Relaxed crystal structures

DyNiBi (F-43m), relaxed in r2SCAN:
{"group": "F-43m", "cell": {"a": 6.428}, "sites": [["Dy", "4a", 0, 0, 0], ["Ni", "4c", 0.25, 0.25, 0.25], ["Bi", "4b", 0.5, 0.5, 0.5]]}
